Relaxed structures: MgPdAu6

In MgPdAu6, a fraction x of the Au atoms was replaced by Ag. Every composition used one cell of 16 atoms with 12 of these sites, and the atoms and the lattice relaxed.

MgPdAu6 (Fmmm), relaxed in r2SCAN (VASP) (doubtful: the k-mesh, or the interpolation on it, may be too coarse):
{"group": "Fmmm", "cell": {"a": 5.656, "b": 5.662, "c": 17.055}, "sites": [["Au", "8i", 0, 0, 0.2547], ["Au", "16j", 0.25, 0.25, 0.1193], ["Mg", "4a", 0, 0, 0], ["Pd", "4b", 0, 0, 0.5]]}

MgPdAu6 (Fmmm), relaxed in PBEsol (VASP) (doubtful: the k-mesh, or the interpolation on it, may be too coarse):
{"group": "Fmmm", "cell": {"a": 5.623, "b": 5.627, "c": 16.753}, "sites": [["Au", "8i", 0, 0, 0.2535], ["Au", "16j", 0.25, 0.25, 0.1208], ["Mg", "4a", 0, 0, 0], ["Pd", "4b", 0, 0, 0.5]]}

Mg2Pd2Ag3Au9 (C2), relaxed in PBEsol (VASP) (doubtful: the k-mesh, or the interpolation on it, may be too coarse):
{"group": "C2", "cell": {"a": 5.64, "b": 16.602, "c": 5.646, "beta": 90.0}, "sites": [["Ag", "2a", 0, 0.1263, 0], ["Ag", "2a", 0, 0.8734, 0], ["Ag", "2b", 0, 0.373, 0.5], ["Au", "2a", 0, 0.3702, 0], ["Au", "2a", 0, 0.6288, 0], ["Au", "2b", 0, 0.1288, 0.5], ["Au", "2b", 0, 0.6299, 0.5], ["Au", "2b", 0, 0.8711, 0.5], ["Au", "4c", 0.2492, 0.5023, 0.2511], ["Au", "4c", 0.2496, 0.997, 0.2488], ["Mg", "4c", 0.248, 0.7497, 0.7484], ["Pd", "4c", 0.2478, 0.2502, 0.7522]]}

MgPdAg4Au2 (Fmmm), relaxed in r2SCAN (VASP) (doubtful: the k-mesh, or the interpolation on it, may be too coarse):
{"group": "Fmmm", "cell": {"a": 5.682, "b": 5.683, "c": 16.842}, "sites": [["Ag", "16j", 0.25, 0.25, 0.1226], ["Au", "8i", 0, 0, 0.2515], ["Mg", "4a", 0, 0, 0], ["Pd", "4b", 0, 0, 0.5]]}

MgPdAg4Au2 (Fmmm), relaxed in PBEsol (VASP) (doubtful: the k-mesh, or the interpolation on it, may be too coarse):
{"group": "Fmmm", "cell": {"a": 5.627, "b": 5.63, "c": 16.623}, "sites": [["Ag", "16j", 0.25, 0.25, 0.1231], ["Au", "8i", 0, 0, 0.2516], ["Mg", "4a", 0, 0, 0], ["Pd", "4b", 0, 0, 0.5]]}

Mg2Pd2Ag9Au3 (Amm2), relaxed in PBEsol (VASP) (doubtful: the k-mesh, or the interpolation on it, may be too coarse):
{"group": "Amm2", "cell": {"a": 5.647, "b": 5.642, "c": 16.517}, "sites": [["Ag", "2a", 0, 0, 0.7484], ["Ag", "8f", 0.2497, 0.25, 0.3766], ["Ag", "8f", 0.2499, 0.25, 0.1234], ["Au", "2a", 0, 0, 0.2514], ["Au", "2b", 0.5, 0, 0.2484], ["Au", "2b", 0.5, 0, 0.7515], ["Mg", "2a", 0, 0, 0.9998], ["Mg", "2b", 0.5, 0, 0.5005], ["Pd", "2a", 0, 0, 0.5003], ["Pd", "2b", 0.5, 0, 0.9995]]}

MgPdAg6 (Fmmm), relaxed in r2SCAN (VASP) (doubtful: the k-mesh, or the interpolation on it, may be too coarse):
{"group": "Fmmm", "cell": {"a": 5.731, "b": 5.733, "c": 16.511}, "sites": [["Ag", "8i", 0, 0, 0.2514], ["Ag", "16j", 0.25, 0.25, 0.1234], ["Mg", "4a", 0, 0, 0], ["Pd", "4b", 0, 0, 0.5]]}

MgPdAg6 (Fmmm), relaxed in PBEsol (VASP) (doubtful: the k-mesh, or the interpolation on it, may be too coarse):
{"group": "Fmmm", "cell": {"a": 5.67, "b": 5.674, "c": 16.309}, "sites": [["Ag", "8i", 0, 0, 0.2514], ["Ag", "16j", 0.25, 0.25, 0.124], ["Mg", "4a", 0, 0, 0], ["Pd", "4b", 0, 0, 0.5]]}
